Relaxed point defects in Li3NbZn4S8 (P-4)

Each is one defect in a periodic cell, named by the atoms that it adds and removes. Nearby atoms may have rearranged, and its site needn't be the most stable one. Unless it was free, the lattice is the bulk crystal's, which may come from another functional.

One interstitial Cu atom (CuLi12Nb4S32Zn16, net moment 1 μB), relaxed in r2SCAN with the lattice free:
65
Lattice="-5.5168 -5.483 0.003 -5.5099 5.4761 -0.0008 -0.0061 -16.4311 -21.8408" pbc="T T T"
Li -2.822 -19.125 -21.819
Li -5.499 -10.985 -21.763
Li -5.536 -16.421 -21.711
S -6.861 -17.902 -20.305
S -9.692 -14.975 -20.317
S -4.18 -14.961 -20.317
S -6.858 -12.436 -20.322
Nb -5.519 -19.178 -18.975
Li -8.279 -16.437 -18.954
Li -2.76 -16.434 -18.97
Nb -5.519 -13.698 -18.974
S -6.767 -15.068 -17.63
S -9.776 -12.333 -17.636
S -4.267 -12.328 -17.633
S -6.764 -9.586 -17.636
Li -8.272 -13.699 -16.214
Li -2.76 -13.695 -16.215
Zn -5.516 -16.438 -15.995
Zn -5.515 -10.957 -15.997
S -4.115 -15.069 -14.89
S -6.916 -12.325 -14.892
S -1.402 -12.322 -14.893
S -4.112 -9.589 -14.894
Zn -5.516 -13.696 -13.584
Zn -8.27 -10.959 -13.551
Zn -2.757 -10.955 -13.554
Zn -5.512 -8.218 -13.587
S -4.139 -12.333 -12.255
S -6.888 -9.578 -12.255
S -1.376 -9.574 -12.257
S -4.133 -6.858 -12.258
Zn -5.513 -10.955 -10.939
Zn -8.27 -8.219 -10.941
Zn -2.755 -8.216 -10.937
Zn -5.507 -5.476 -10.949
S -4.127 -9.589 -9.621
S -6.893 -6.843 -9.634
S -1.383 -6.84 -9.629
S -4.124 -4.109 -9.633
Zn -5.51 -8.205 -8.326
Zn -8.254 -5.479 -8.299
Zn -2.76 -5.478 -8.3
Zn -5.513 -2.742 -8.331
S -4.14 -6.851 -6.985
S -6.892 -4.074 -6.986
S -1.384 -4.077 -6.995
S -4.105 -1.418 -6.998
Zn -5.397 0.089 -5.985
Zn -5.579 -5.523 -5.849
Li -8.299 -2.751 -5.679
Li -2.72 -2.725 -5.61
S -6.857 -6.715 -4.248
S -9.71 -4.253 -4.204
S -4.138 -4.24 -4.214
S -6.907 -1.264 -4.132
Li -5.487 2.867 -2.905
Li -5.536 -2.88 -2.758
Nb -8.333 0 -2.826
Cu -5.549 0.012 -2.779
Nb -2.708 -0.008 -2.819
S -4.169 -1.279 -1.461
S -6.953 1.334 -1.516
S -6.915 -4.247 -1.374
S -9.555 -1.325 -1.439
Li -8.22 -2.787 -0.006
